Relaxed surfaces of IrB2Mn2 (Cmmm)

Miller indices refer to the conventional cell with roughly a = 3.0 Å, b = 10.7 Å, c = 2.9 Å. A slab's termination, or an adsorbate's site, needn't be the most stable one. Unless it was free, the lattice is the bulk crystal's, which may come from another functional.

A (111) slab (20 B, 10 Ir and 20 Mn atoms), relaxed in r2SCAN:
50
Lattice="4.2386 0 0 2.1044 11.2458 0 0 0 23.4948" pbc="T T F"
B 1.013 3.494 7.236
Mn 3.114 4.162 7.163
B 2.065 9.117 7.236
Mn 4.166 9.785 7.163
Mn 2.061 1.548 7.703
Ir 5.255 5.584 7.739
Mn 3.113 7.17 7.703
Ir 6.308 11.207 7.739
B 4.211 2.239 7.868
B 5.263 7.862 7.868
B 3.164 2.994 9.185
B 4.216 8.617 9.185
Mn 1.056 3.623 9.383
Mn 2.108 9.246 9.383
Ir 3.171 5.216 9.694
Ir 4.223 10.839 9.694
Mn 4.239 1.194 9.942
Mn 5.292 6.817 9.942
B 2.124 1.812 10.073
B 3.176 7.435 10.073
B 1.083 2.603 11.326
B 2.135 8.226 11.326
Mn 3.202 3.244 11.438
Mn 4.254 8.867 11.438
Ir 1.082 4.824 11.747
Ir 2.134 10.447 11.747
Mn 2.148 0.782 12.057
Mn 3.201 6.405 12.057
B 4.267 1.423 12.169
B 5.32 7.045 12.169
B 3.227 2.213 13.422
B 4.279 7.836 13.422
Mn 1.111 2.831 13.553
Mn 2.163 8.454 13.553
Ir 3.231 4.433 13.801
Ir 4.284 10.055 13.801
Mn 4.294 0.402 14.112
Mn 5.346 6.025 14.112
B 2.186 1.032 14.31
B 3.239 6.654 14.31
B 1.139 1.786 15.627
B 2.191 7.409 15.627
Mn 3.29 2.478 15.791
Ir 1.147 4.064 15.756
Mn 4.342 8.101 15.791
Ir 2.199 9.687 15.756
B 4.337 0.532 16.259
Mn 3.289 5.487 16.332
B 5.389 6.155 16.259
Mn 4.341 11.11 16.332

A (111) slab with IrMn2 beyond the crystal's formula (22 B, 12 Ir and 24 Mn atoms), relaxed in r2SCAN:
58
Lattice="4.2386 0 0 2.1044 11.2458 0 0 0 25.5761" pbc="T T F"
B 3.17 3.099 7.229
Mn 1.021 3.773 7.168
Mn 2.189 9.463 7.215
Mn 4.218 1.201 7.727
Mn 5.247 6.706 7.747
Ir 3.159 5.184 7.752
Ir 4.258 10.924 7.795
B 2.119 1.878 7.884
B 3.146 7.352 7.989
B 2.089 8.21 9.141
B 1.062 2.605 9.201
Mn 4.224 8.819 9.254
Mn 3.19 3.235 9.402
Ir 1.074 4.805 9.725
Ir 2.117 10.445 9.679
Mn 2.145 0.824 9.991
Mn 3.179 6.412 9.984
B 4.266 1.416 10.081
B 5.307 7.034 10.071
B 3.217 2.203 11.337
B 4.255 7.842 11.289
Mn 1.093 2.829 11.449
Mn 2.137 8.473 11.42
Ir 4.259 10.04 11.733
Ir 3.213 4.419 11.783
Mn 5.332 6.034 12.044
Mn 4.282 0.376 12.055
B 2.167 1.004 12.187
B 3.217 6.653 12.168
B 1.111 1.798 13.408
B 2.161 7.447 13.389
Mn 3.234 2.417 13.532
Mn 4.284 8.075 13.521
Ir 1.115 4.032 13.793
Ir 2.174 9.657 13.843
Mn 3.235 5.622 14.127
B 5.35 6.248 14.24
Mn 4.295 11.223 14.156
B 4.312 0.609 14.287
B 3.259 1.417 15.505
B 4.3 7.035 15.495
Mn 1.149 2.038 15.592
Mn 2.183 7.627 15.585
Ir 3.254 3.646 15.852
Ir 4.315 9.251 15.897
Mn 1.138 5.216 16.174
Mn 2.209 10.878 16.322
B 2.238 0.24 16.435
B 3.265 5.846 16.375
B 1.182 1.099 17.587
B 2.209 6.573 17.692
Mn 3.32 1.745 17.829
Ir 1.169 3.267 17.824
Mn 4.349 7.25 17.849
Ir 2.174 8.772 17.781
B 1.158 5.352 18.347
Mn 3.307 4.677 18.408
Mn 4.243 10.233 18.361

A (111) slab with B2Mn2 beyond the crystal's formula (22 B, 10 Ir and 22 Mn atoms), relaxed in r2SCAN:
54
Lattice="4.2386 0 0 2.1044 11.2458 0 0 0 25.5761" pbc="T T F"
Mn 4.151 9.834 7.217
B 2.06 9.163 7.25
Mn 2.066 1.529 7.768
Mn 3.085 7.218 7.843
Ir 6.31 11.243 7.783
B 5.243 8.02 7.937
B 4.206 2.132 8.067
B 3.159 3.049 9.128
Mn 1.011 3.755 9.183
B 4.2 8.658 9.224
Mn 2.089 9.289 9.433
Mn 5.268 6.762 9.74
Ir 3.148 5.222 9.759
Ir 4.207 10.863 9.765
Mn 4.224 1.201 10.023
B 2.108 1.864 10.061
B 3.164 7.423 10.07
B 1.07 2.63 11.313
B 2.114 8.197 11.307
Mn 3.185 3.253 11.435
Mn 4.253 8.815 11.421
Ir 1.054 4.82 11.691
Ir 2.142 10.448 11.814
Mn 2.157 0.823 12.074
Mn 3.188 6.378 12.051
B 5.307 7.003 12.136
B 4.27 1.441 12.199
B 3.23 2.244 13.44
B 4.266 7.807 13.377
Mn 1.111 2.87 13.525
Mn 2.142 8.424 13.502
Ir 4.261 10.046 13.762
Ir 3.244 4.427 13.885
Mn 5.351 5.994 14.141
Mn 4.284 0.432 14.154
B 2.184 1.05 14.269
B 3.228 6.617 14.263
B 1.134 1.824 15.506
B 2.19 7.383 15.515
Mn 4.313 8.047 15.553
Mn 3.268 2.486 15.836
Ir 1.15 4.026 15.817
Ir 2.196 9.63 15.811
Mn 4.314 11.204 16.143
B 4.337 0.589 16.352
Mn 3.287 5.492 16.392
B 5.378 6.198 16.448
B 4.331 7.116 17.509
B 3.294 1.228 17.639
Mn 1.214 2.03 17.733
Mn 2.233 7.718 17.807
Ir 4.331 9.25 17.793
B 2.238 0.084 18.326
Mn 2.251 10.659 18.359
